Relaxed structures: amorphous SiO2/HfO2 with an oxide layer of 75% Ge and 25% Ag

Each slab has the added oxide between SiO2 below and HfO2 above. Learned potentials melted, quenched and relaxed it. DFT then relaxed only its middle, for up to 12 steps.

A slab (Ag2Ge6Hf24O109Si24), relaxed in r2SCAN:
165
Lattice="10.5 0 0 0 10.5 0 0 0 29" pbc="T T F"
O 4.976 3.59 5.331
O 7.311 4.863 5.383
O 5.118 6.359 5.391
O 6.064 8.851 5.443
O 5.819 0.955 5.532
O 8.697 2.614 5.637
O 8.28 0.032 5.664
O 0.345 1.408 5.71
O 3.318 1.573 5.809
Si 5.746 4.946 5.847
O 3.46 8.271 6.046
Si 4.845 2.131 6.083
O 9.864 5.05 6.141
Si 5.002 7.804 6.121
Si 6.719 10.214 6.068
Si 9.296 1.217 6.213
Si 8.514 4.124 6.195
Si 1.825 1.175 6.387
O 1.703 10.051 6.393
O 1.164 7.209 6.598
Si 2.095 8.552 6.873
Si 0.31 5.913 7.172
O 5.679 4.941 7.48
O 5.481 2.404 7.593
O 1.847 2.175 7.675
O 7.958 3.794 7.691
O 5.318 7.782 7.721
O 6.62 9.999 7.705
O 9.252 0.925 7.843
O 1.253 4.799 7.905
Si 6.4 3.652 8.164
O 9.771 6.56 8.198
O 2.117 8.838 8.472
Si 1.799 3.466 8.654
Si 5.643 9.071 8.654
O 8.858 8.914 8.872
O 4.357 10.012 8.972
Si 8.937 0.031 9.136
O 3.246 3.854 9.234
Si 9.432 7.506 9.451
Si 2.925 9.627 9.613
O 7.538 0.508 9.818
O 6.451 3.483 9.797
O 0.9 2.787 9.898
O 6.109 8.524 10.064
O 2.202 0.45 10.206
O 10.108 0.394 10.194
O 8.173 7.01 10.307
Ag 3.666 5.545 10.51
O 0.136 7.582 10.535
Si 0.86 1.326 10.635
O 3.18 8.49 10.716
Ag 3.917 2.574 10.879
Si 7.186 7.992 11.136
Si 7.033 3.443 11.337
Si 7.156 0.384 11.383
O 8.125 4.626 11.647
O 7.471 1.95 11.845
O 7.796 9.394 11.787
O 5.631 0.181 11.855
O 6.458 6.91 12.091
Si 0.289 7.261 12.132
O 0.826 1.484 12.242
O 5.927 4.226 12.342
Si 2.975 8.256 12.292
O 0.929 5.797 12.401
O 3.496 6.7 12.482
Si 7.032 5.464 12.607
O 1.401 8.326 12.682
O 3.93 1.582 12.939
O 9.397 7.297 12.92
O 2.62 3.929 12.985
O 3.739 9.402 13.075
Si 4.715 0.164 13.201
Ge 2.365 5.609 13.39
Ge 0.354 1.327 13.935
Ge 3.12 2.655 14.068
O 7.607 5.789 14.063
O 9.886 2.719 14.393
Si 8.751 6.917 14.393
O 10.078 10.38 14.412
O 5.439 0.18 14.633
O 1.895 1.651 14.825
O 2.521 6.126 15.004
O 8.271 8.288 15.024
O 4.187 3.401 15.165
O 9.831 6.188 15.374
O 4.796 8.042 15.354
O 2.453 9.461 15.68
Ge 9.263 2.738 16.045
Ge 5.451 9.494 16.002
Hf 9.128 9.781 16.114
O 8.414 1.209 16.349
O 7.944 3.823 16.254
Hf 2.987 7.665 16.26
O 7.003 9.761 16.78
Hf 4.339 3.693 17.069
Ge 9.987 6.487 17.099
O 0.317 0.04 17.185
Hf 2.31 0.201 17.196
O 0.02 2.897 17.257
O 5.719 5.157 17.426
O 1.216 6.259 17.396
O 9.784 8.213 17.361
O 4.476 10.059 17.395
O 3.158 2.134 17.706
O 5.76 2.448 17.802
O 4.16 7.328 17.786
Hf 7.42 4.28 18.115
Hf 7.281 0.834 18.176
O 8.918 5.611 18.151
O 2.105 8.992 18.269
O 3.348 4.701 18.612
O 8.745 10.237 18.767
O 8.319 2.549 18.861
Hf 0.054 9.311 19.051
Hf 10.31 2.391 19.196
Hf 1.703 5.863 19.317
Hf 4.904 5.966 19.261
Hf 4.032 8.849 19.328
Hf 4.395 1.803 19.413
O 3.32 0.278 19.587
O 5.984 0.602 19.722
O 0.689 0.665 19.738
O 0.826 4.023 19.767
O 6.08 4.27 19.783
O 0.541 7.468 19.788
O 5.792 7.682 19.766
O 3.17 7.121 19.957
O 4.693 2.281 21.427
O 9.944 2.277 21.426
O 4.695 5.774 21.421
O 9.943 5.779 21.421
O 4.693 9.29 21.419
O 9.941 9.289 21.418
O 1.968 2.279 21.625
O 7.219 2.276 21.615
O 1.965 5.776 21.619
O 7.217 5.772 21.622
O 1.966 9.28 21.615
O 7.215 9.275 21.619
Hf 0.85 0.529 21.91
Hf 6.1 0.526 21.907
Hf 0.852 4.025 21.913
Hf 6.1 4.022 21.913
Hf 0.853 7.529 21.905
Hf 6.106 7.524 21.909
Hf 3.437 2.277 23.013
Hf 8.683 2.273 23.008
Hf 3.438 5.776 23.004
Hf 8.688 5.773 23.007
Hf 3.437 9.281 23.003
Hf 8.688 9.277 23.004
O 2.284 0.526 23.436
O 4.726 0.529 23.381
O 7.533 0.526 23.433
O 9.975 0.525 23.383
O 2.287 4.03 23.439
O 4.728 4.028 23.385
O 7.536 4.021 23.437
O 9.976 4.028 23.381
O 2.291 7.528 23.427
O 4.73 7.53 23.374
O 7.541 7.524 23.433
O 9.98 7.53 23.375

A slab (Ag2Ge6Hf24O109Si24), relaxed in r2SCAN:
165
Lattice="10.5 0 0 0 10.5 0 0 0 30" pbc="T T F"
O 4.485 0.013 5.213
O 4.401 7.62 5.275
O 4.502 2.638 5.759
Si 3.951 9.093 5.811
O 2.312 8.982 5.853
O 3.802 5.15 5.955
Si 5.057 1.201 6.21
O 6.688 1.162 6.375
O 2.048 3.235 6.587
Si 3.596 3.694 6.603
Si 4.222 6.594 6.556
O 0.42 6.954 6.989
Si 1.615 8.083 7.062
O 10.227 4.294 7.212
O 8.996 0.065 7.261
O 5.656 6.439 7.298
O 4.698 9.013 7.275
O 8.428 6.353 7.488
O 2.917 7.122 7.471
Si 7.608 0.792 7.691
O 4.47 0.941 7.727
Si 0.862 3.185 7.687
Si 9.959 5.845 7.728
O 0.477 1.61 7.87
O 0.916 9.347 7.863
Si 10.395 0.1 8.124
O 4.059 3.789 8.151
Si 6.963 6.134 8.19
Si 5.059 10.08 8.423
O 6.933 4.547 8.481
O 8.03 2.126 8.562
O 6.671 10.283 8.589
O 1.39 3.783 9.114
O 10.171 5.79 9.331
Si 7.247 3.262 9.422
O 6.791 6.973 9.592
Si 4.318 3.218 9.652
O 4.205 9.795 9.706
O 10.031 10.438 9.708
O 5.808 2.585 9.757
Si 0.759 4.879 10.126
O 3.333 2.065 10.305
O 8.061 3.675 10.737
O 4.3 4.448 10.739
O 1.855 5.941 10.657
O 8.424 8.617 10.729
O 0.588 8.242 10.783
Si 9.87 9.305 10.843
Si 7.065 7.783 10.972
Si 4.304 9.278 11.218
O 0.149 4.015 11.314
O 3.227 8.088 11.299
Si 1.792 7.367 11.41
O 5.819 8.747 11.399
Si 3.329 1.618 11.872
O 3.882 0.09 12.107
Ge 9.206 3.464 12.096
Si 4.493 4.259 12.346
O 7.283 6.863 12.288
O 9.984 9.95 12.325
O 8.817 1.786 12.479
O 1.87 1.792 12.562
O 4.32 2.654 12.665
O 5.959 4.673 12.827
O 1.535 7.132 13.007
O 8.597 4.787 13.12
O 3.394 5.098 13.155
Si 7.174 5.602 13.29
Si 9.367 0.548 13.371
O 0.068 3.488 13.769
Si 1.067 2.226 13.92
Ag 9.905 8.163 13.921
Ge 2.86 6.52 14.007
O 4.066 7.82 13.991
O 8.284 10.164 14.196
O 0.106 0.972 14.312
Ag 4.255 1.268 14.894
O 7.226 5.871 14.874
O 2.176 2.451 15.099
O 8.019 3.061 15.076
O 5.781 9.789 15.119
Hf 9.353 4.595 15.238
O 10.141 6.418 15.157
Ge 4.565 8.581 15.502
O 2.42 6.081 15.6
Ge 7.451 9.778 15.719
O 3.314 9.684 16.068
O 0.737 9.024 16.237
Ge 7.098 2.34 16.293
O 5.4 2.447 16.369
O 7.66 8.24 16.428
O 0.142 3.694 16.535
O 4.917 7.259 16.561
O 7.861 0.726 16.672
Ge 1.744 3.01 16.727
Hf 0.264 7.117 16.942
Hf 6.896 6.318 16.957
Si 2.086 9.272 17.057
O 8.715 5.306 17.152
Hf 3.384 5.843 17.441
O 3.153 3.777 17.471
O 5.378 5.04 17.474
O 2.3 7.74 17.663
O 1.323 1.813 17.872
O 7.347 2.916 17.965
O 1.134 5.587 17.967
O 9.608 7.914 18.25
O 2.138 9.972 18.513
Hf 5.298 3.157 18.562
O 4.396 1.237 18.704
Hf 10.208 4.393 18.818
O 6.92 10.056 18.758
O 6.871 6.901 18.895
Hf 8.02 1.266 19.138
O 4.605 8.592 19.222
Hf 2.487 1.302 19.412
O 3.422 6.239 19.419
Hf 8.146 8.485 19.388
O 9.373 2.645 19.777
Hf 2.653 8.256 19.833
O 6.388 1.891 20.105
O 5.33 4.439 20.093
O 9.542 5.591 20.074
Hf 5.361 10.228 20.088
O 9.038 10.284 20.131
O 1.178 3.797 20.233
Hf 5.283 6.685 20.249
O 0.958 8.358 20.74
O 3.574 2.54 20.817
O 3.391 10.328 20.849
O 1.111 1.05 20.854
O 6.412 8.568 20.909
O 8.87 7.823 21.163
Hf 10.388 2.572 21.576
O 3.618 7.615 21.565
Hf 2.569 4.25 21.719
Hf 10.003 9.525 21.922
Hf 5.315 2.618 21.974
Hf 10.05 6.183 21.969
O 6.033 6.261 22.049
O 6.121 0.518 22.132
O 1.577 5.889 22.276
Hf 2.48 0.798 22.511
O 9.67 4.222 22.558
Hf 7.343 7.841 22.593
O 9.629 1.054 22.654
O 1.728 2.726 22.684
O 7.15 2.929 22.849
O 4.362 4.35 22.786
O 1.195 9.853 22.815
O 0.108 7.764 23.063
Hf 2.2 7.921 23.067
O 8.285 9.52 23.21
O 4.197 1.54 23.335
O 8.406 6.263 23.299
Hf 5.236 10.105 23.749
Hf 7.918 1.179 23.77
Hf 5.004 6.063 23.809
O 3.316 9.654 23.767
O 5.802 8.133 23.919
Hf 8.042 4.305 23.984
O 3.25 6.794 24.311
O 6.388 5.064 24.783
O 6.476 0.486 24.939
O 8.641 2.65 24.888

A slab (Ag2Ge6Hf24O109Si24), relaxed in r2SCAN:
165
Lattice="10.5 0 0 0 10.5 0 0 0 29" pbc="T T F"
O 0.985 2.749 5.188
O 1.237 5.369 5.315
O 4.037 5.784 5.386
O 2.299 7.861 5.54
O 2.121 0.061 5.562
O 10.129 0.573 5.563
O 9.185 4.072 5.771
Si 1.067 1.28 5.897
Si 0.334 4.105 5.885
O 6.572 4.59 5.874
Si 2.515 6.272 5.863
O 6.233 7.219 5.934
O 8.583 8.67 5.867
O 7.373 2.01 5.95
Si 5.492 5.781 6.2
Si 7.741 3.559 6.402
Si 1.964 9.177 6.437
O 6.373 9.893 6.407
Si 9.562 9.841 6.476
Si 7.108 8.425 6.566
Si 7.122 0.737 6.965
O 0.416 9.106 6.987
O 8.574 0.166 7.492
O 1.441 1.63 7.466
O 0.587 4.054 7.486
O 2.531 6.176 7.481
O 5.068 5.57 7.76
O 2.905 9.26 7.763
O 3.155 3.699 8.031
O 7.752 3.458 8.057
O 7.347 8.009 8.126
O 6.284 1.317 8.222
Si 1.657 3.068 8.203
Si 3.575 5.255 8.315
Si 6.597 2.672 9.047
Ag 0.271 5.883 9.065
O 3.642 0.849 9.168
O 9.537 8.922 9.305
Si 2.887 9.913 9.278
O 5.068 3.108 9.467
Si 8.132 8.185 9.504
O 2.013 2.764 9.784
O 1.358 10.063 9.786
Si 3.664 2.27 9.925
O 3.33 5.572 9.87
O 8.441 6.72 10.176
O 1.06 7.453 10.236
Si 0.359 8.865 10.29
O 7.425 2.51 10.418
O 7.115 8.99 10.442
O 3.705 9.077 10.404
O 9.668 3.628 11.281
O 3.9 2.097 11.507
Si 2.95 5.652 11.463
Si 8.068 3.399 11.592
O 7.389 4.886 11.665
Si 8.27 6.256 11.74
O 1.479 5.001 11.79
O 10.271 9.226 11.771
Si 3.869 8.615 11.95
Si 6.96 8.892 12.047
O 3.303 7.099 12.072
O 3.962 4.63 12.21
Si 0.037 4.547 12.342
O 5.421 8.728 12.379
O 9.662 5.91 12.488
O 7.629 7.485 12.553
O 7.721 10.203 12.635
Si 3.966 3.119 12.762
O 7.857 2.672 13.024
Ge 9.45 10.108 12.996
O 3.235 9.589 13.079
O 10.393 1.071 13.247
O 2.682 2.772 13.678
O 5.255 2.909 13.677
O 10.454 3.708 13.737
Si 10.304 2.221 14.394
Ge 6.811 3.145 14.372
O 1.405 8.429 14.373
O 9.236 9.226 14.471
Ge 2.832 9.365 14.775
O 7.289 4.725 14.88
O 8.989 1.861 15.269
Ge 2.642 2.155 15.307
Ge 10.447 8.29 15.286
O 3.017 0.468 15.464
O 9.92 6.658 15.543
O 0.906 2.224 15.598
O 6.584 2.201 15.866
Hf 8.152 6.008 16.096
O 3.569 8.495 16.102
O 3.507 3.178 16.385
O 7.071 7.506 16.416
Ge 7.898 1.178 16.455
O 0.247 9.153 16.755
O 7.564 10.088 16.93
Ag 0.181 3.429 17.638
O 8.276 4.921 17.796
O 8.477 1.966 17.991
Hf 3.559 8.259 18.053
O 1.823 7.035 18.184
O 5.244 7.131 18.162
Hf 6.924 8.499 18.154
O 5.505 1.929 18.316
O 1.952 2.055 18.256
Hf 3.753 3.007 18.342
O 5.351 4.458 18.269
O 8.907 7.593 18.379
Hf 7.013 3.459 18.603
Hf 0.329 8.467 18.56
O 5.036 9.591 18.62
O 2.216 9.552 18.93
O 0.021 4.892 19.406
O 10.341 10.148 19.494
O 3.245 4.553 19.583
Hf 1.67 0.835 19.725
Hf 5.289 5.929 19.736
Hf 8.818 6.006 19.688
O 7.351 10.056 19.651
Hf 5.549 0.602 19.777
Hf 8.849 0.905 19.786
Hf 1.747 5.837 19.81
O 7.161 4.75 20.096
O 6.962 7.272 20.1
O 3.639 1.64 20.161
O 3.583 7.152 20.212
O 0.03 2.021 20.292
O 7.114 2.083 20.261
O 0.104 7.266 20.299
O 1.815 0.812 21.886
O 5.324 0.815 21.883
O 8.825 0.815 21.879
O 1.813 6.064 21.887
O 5.322 6.069 21.883
O 8.819 6.068 21.89
O 1.817 3.336 22.085
O 5.32 3.34 22.076
O 8.818 3.342 22.077
O 1.827 8.589 22.082
O 5.327 8.592 22.074
O 8.83 8.59 22.082
Hf 0.066 2.222 22.368
Hf 3.57 2.224 22.371
Hf 7.072 2.224 22.364
Hf 0.076 7.472 22.376
Hf 3.576 7.475 22.369
Hf 7.076 7.475 22.37
Hf 1.818 4.807 23.471
Hf 5.321 4.809 23.465
Hf 8.819 4.808 23.47
Hf 1.828 10.057 23.471
Hf 5.329 10.057 23.466
Hf 8.829 10.06 23.466
O 0.071 0.846 23.84
O 3.573 0.848 23.839
O 7.08 0.848 23.834
O 0.07 6.097 23.847
O 3.569 6.099 23.837
O 7.067 6.1 23.843
O 0.064 3.655 23.897
O 3.572 3.659 23.896
O 7.068 3.658 23.893
O 0.081 8.905 23.903
O 3.583 8.907 23.897
O 7.076 8.908 23.895

A slab (Ag2Ge6Hf24O109Si24), relaxed in r2SCAN:
165
Lattice="10.5 0 0 0 10.5 0 0 0 29" pbc="T T F"
O 5.09 1.649 5.376
O 2.459 2.173 5.392
O 3.092 10.142 5.359
O 7.808 2.2 5.641
O 2.63 7.328 5.666
Si 3.602 1.123 5.862
O 6.095 4.151 5.903
O 10.441 2.784 5.956
O 2.141 4.635 6.05
O 9.418 0.23 6.12
Si 6.279 2.517 6.093
O 0.182 6.115 6.112
Si 3.26 8.761 6.209
Si 1.507 3.139 6.289
Si 9.194 1.832 6.418
Si 1.749 6.162 6.442
O 4.846 8.746 6.433
O 8.343 5.433 6.549
O 9.32 8.074 6.676
O 6.265 6.781 6.849
Si 6.777 5.261 6.893
Si 9.443 6.507 7.048
O 7.219 9.412 6.971
Si 8.832 9.543 7.072
Si 6.088 8.315 7.339
O 3.617 1.126 7.493
O 6.202 2.205 7.692
O 2.619 8.9 7.687
O 1.699 2.822 7.884
O 8.988 1.961 8.043
O 1.749 6.509 8.049
O 6.53 4.688 8.393
Si 3.077 2.262 8.52
O 4.138 3.494 8.62
O 9.324 9.931 8.571
O 9.465 6.393 8.679
Si 5.746 3.326 8.77
Si 2.61 7.685 8.761
O 5.972 8.357 8.972
O 3.969 6.852 9.075
Si 9.221 0.898 9.241
O 2.921 1.546 9.911
O 0.048 1.439 9.997
O 1.979 8.478 10.018
Si 5.055 7.618 10.073
O 6.036 2.769 10.222
Si 9.661 5.644 10.183
O 10.334 4.129 10.299
O 8.049 0.849 10.36
O 8.158 5.416 10.766
O 5.909 6.675 11.03
Si 0.049 2.686 11.054
O 4.277 8.645 11.082
O 0.055 6.581 11.188
Si 2.705 9.017 11.376
Si 2.787 1.629 11.502
O 1.475 2.539 11.838
Si 5.634 2.85 11.776
Si 6.907 5.646 11.757
O 2.638 0.058 11.893
Si 8.089 1.256 11.929
O 4.13 2.341 12.085
O 9.317 2.331 12.081
O 5.974 4.374 12.183
O 6.703 1.882 12.489
O 1.914 8.175 12.489
Si 0.877 6.917 12.573
O 8.148 10.377 12.801
O 1.86 5.668 12.956
O 7.503 6.149 13.178
O 10.389 7.267 13.794
Ge 7.445 10.265 14.405
O 3.46 3.972 14.464
O 8.543 3.779 14.571
Ge 2.259 5.222 14.603
Ge 7.482 5.188 14.651
O 5.764 10.434 14.901
O 7.806 8.66 14.975
O 0.636 4.873 15.203
O 5.819 5.225 15.183
O 8.374 0.957 15.28
O 0.208 2.064 15.423
O 6.058 2.638 15.494
Hf 9.568 7.896 15.454
Ge 9.989 3.672 15.58
O 10.398 9.759 15.616
Ge 4.752 3.813 15.664
Ag 5.466 7.628 15.689
O 8.366 6.136 15.825
O 2.859 6.294 15.819
Si 9.865 0.742 15.907
Ge 5.366 1.111 16.198
O 3.796 2.055 16.193
O 9.523 3.918 17.303
O 4.311 4.33 17.361
O 4.55 0.02 17.452
O 9.573 1.001 17.505
O 9.609 7.481 17.45
O 6.689 1.108 17.55
O 4.162 7.743 17.721
Ag 7.988 9.483 17.687
O 1.748 4.179 17.765
O 6.804 7.469 17.75
O 1.671 7.779 17.833
O 1.837 0.668 17.855
Hf 2.841 2.481 17.945
O 7.038 4.197 17.868
Hf 8.123 6.006 17.945
Hf 2.899 6.057 17.881
Hf 8.128 2.48 18.146
Hf 2.945 9.377 18.182
O 4.397 2.387 19.184
Hf 0.207 7.721 19.232
Hf 5.57 0.532 19.299
Hf 0.281 0.644 19.282
Hf 0.339 4.191 19.276
Hf 5.53 4.221 19.255
O 9.585 5.832 19.35
Hf 5.53 7.668 19.292
O 9.704 9.472 19.328
O 4.338 5.86 19.388
O 9.593 2.482 19.524
O 1.634 2.466 19.716
O 1.618 5.925 19.663
O 6.862 5.919 19.748
O 4.265 9.436 19.678
O 6.781 9.448 19.743
O 6.883 2.381 19.762
O 1.634 9.449 19.77
O 0.466 0.685 21.387
O 5.715 0.68 21.399
O 0.461 4.18 21.387
O 5.711 4.175 21.401
O 0.463 7.682 21.389
O 5.712 7.671 21.4
O 2.995 0.679 21.583
O 8.243 0.678 21.593
O 2.991 4.184 21.585
O 8.238 4.175 21.601
O 2.993 7.682 21.585
O 8.241 7.677 21.596
Hf 1.877 2.431 21.866
Hf 7.127 2.425 21.887
Hf 1.876 5.932 21.869
Hf 7.127 5.926 21.887
Hf 1.878 9.432 21.869
Hf 7.13 9.427 21.883
Hf 4.461 0.678 22.98
Hf 9.719 0.678 22.978
Hf 4.46 4.179 22.981
Hf 9.718 4.176 22.979
Hf 4.46 7.678 22.981
Hf 9.717 7.678 22.979
O 0.514 2.431 23.345
O 0.513 5.929 23.346
O 0.512 9.433 23.344
O 3.314 2.43 23.396
O 5.756 2.425 23.36
O 8.571 2.425 23.413
O 3.314 5.932 23.4
O 5.757 5.923 23.36
O 8.572 5.929 23.409
O 3.313 9.43 23.403
O 5.756 9.428 23.35
O 8.57 9.429 23.409

A slab (Ag2Ge6Hf24O109Si24), relaxed in r2SCAN:
165
Lattice="10.5 0 0 0 10.5 0 0 0 29" pbc="T T F"
O 4.387 8.602 5.274
O 2.157 7.042 5.413
O 7.006 9.18 5.439
O 1.742 9.541 5.492
O 4.971 0.527 5.684
O 9.665 8.575 5.701
Si 2.89 8.423 5.849
Si 5.517 9.542 5.99
O 5.868 2.868 6.128
O 10.315 5.756 6.093
O 10.125 0.453 6.221
O 2.182 4.626 6.153
O 7.888 6.806 6.197
O 8.047 4.34 6.298
Si 8.16 8.385 6.272
Si 0.329 9.527 6.311
O 3.144 2.26 6.436
Si 1.388 6 6.391
Si 4.702 1.822 6.595
O 0.4 2.81 6.612
Si 8.85 5.644 6.762
Si 1.938 3.24 6.916
Si 7.188 3.207 7.02
Si 9.874 1.693 7.193
O 8.286 2.009 7.175
O 3.113 8.473 7.466
O 5.635 9.435 7.604
O 0.643 9.047 7.849
O 1.496 6.551 7.922
O 8.072 8.752 7.867
O 4.987 1.571 8.187
O 8.966 5.626 8.385
Si 1.843 8.073 8.39
O 1.97 3.516 8.501
O 6.578 3.609 8.489
O 10.328 1.296 8.678
Si 6.776 9.222 8.73
Si 5.463 2.702 9.271
O 7.254 0.069 9.524
O 4.105 3.358 9.831
Si 9.493 6.065 9.813
O 6.373 8.192 9.937
Si 2.524 3.054 9.952
O 9.574 7.678 9.984
O 2.142 8.172 9.967
O 0.503 5.58 10.116
Si 0.321 1.12 10.188
O 1.917 1.538 10.229
O 6.119 2.116 10.602
O 10.462 10.112 10.696
O 8.556 5.231 10.825
Si 6.74 0.686 10.947
O 10.008 2.169 11.116
O 2.068 3.935 11.229
Si 9.642 8.79 11.155
O 4.384 7.689 11.296
Si 2.801 7.833 11.411
Si 5.755 8.553 11.428
Si 1.17 5.217 11.524
O 5.575 10.17 11.475
O 8.157 8.907 11.796
O 7.845 0.984 12.069
O 2.095 6.476 12.059
Si 9.068 1.97 12.432
Si 8.839 4.931 12.393
O 10.309 8.147 12.514
O 10.493 5.048 12.633
O 2.463 8.857 12.598
O 8.468 3.422 12.819
Ag 2.804 0.409 13.113
O 8.038 6.075 13.144
O 6.123 8.234 13.06
O 9.992 1.303 13.561
Hf 8.441 7.973 13.634
O 3.106 2.332 13.711
Hf 1.246 7.882 14.027
O 3.171 4.963 14.555
Si 5.644 8.281 14.647
O 9.975 7.062 14.719
O 0.96 9.604 14.771
O 8.704 9.64 14.843
Ge 10.083 0.201 14.917
Ge 2.543 3.345 14.914
O 4.237 7.562 14.965
O 0.838 3.769 15.235
O 6.936 7.418 15.216
O 5.735 9.803 15.215
O 8.396 4.947 15.605
Ge 3.763 6.027 15.786
O 1.741 6.863 15.769
O 5.371 5.179 15.944
Hf 10.3 5.344 15.853
Ge 6.972 5.778 16.077
O 0.151 1.179 16.214
Ge 6.474 0.076 16.617
O 2.82 2.847 16.642
O 7.506 1.47 16.657
Hf 0.984 2.406 17.445
Ag 4.921 2.876 17.512
O 3.251 5.967 17.474
O 10.342 4.061 17.602
O 10.205 6.513 17.573
O 3.063 8.909 17.602
O 7.318 9.298 17.599
O 7.232 6.505 17.651
O 7.069 3.851 17.838
Hf 1.622 7.593 17.772
O 5.181 0.327 17.879
O 10.451 8.982 17.904
Hf 8.725 7.827 18.236
Ge 8.088 2.474 18.354
O 9.68 1.597 18.596
O 1.768 0.956 18.722
Hf 3.382 10.116 19.041
Hf 0.076 10.384 19.347
O 7.09 1.511 19.395
Hf 10.444 5.112 19.364
Hf 6.842 5.241 19.374
Hf 3.572 5.259 19.426
O 1.632 6.406 19.385
Hf 6.715 10.155 19.414
O 5.174 6.355 19.5
O 1.559 3.843 19.732
O 8.668 6.455 19.689
O 8.645 3.801 19.782
O 5.031 3.859 19.786
O 1.68 9.14 19.835
O 8.632 9.265 19.789
O 5.022 9.225 19.895
O 3.359 5.031 21.485
O 6.861 5.028 21.484
O 10.358 5.031 21.483
O 3.366 10.277 21.48
O 6.86 10.28 21.482
O 10.367 10.282 21.479
O 3.362 2.503 21.671
O 6.857 2.502 21.675
O 10.359 2.505 21.677
O 6.864 7.75 21.672
O 3.36 7.752 21.681
O 10.356 7.754 21.678
Hf 1.61 3.62 21.963
Hf 5.109 3.622 21.965
Hf 8.608 3.62 21.966
Hf 1.609 8.868 21.963
Hf 5.112 8.868 21.964
Hf 8.609 8.87 21.963
Hf 3.362 1.032 23.062
Hf 6.859 1.035 23.066
Hf 10.361 1.033 23.064
Hf 3.357 6.282 23.07
Hf 6.86 6.284 23.067
Hf 10.355 6.283 23.069
O 1.607 4.987 23.439
O 5.106 4.99 23.44
O 8.607 4.99 23.439
O 1.614 10.237 23.434
O 5.113 10.24 23.437
O 8.613 10.243 23.431
O 1.614 2.179 23.487
O 5.107 2.183 23.493
O 8.607 2.183 23.492
O 1.603 7.429 23.493
O 5.112 7.431 23.491
O 8.605 7.435 23.498
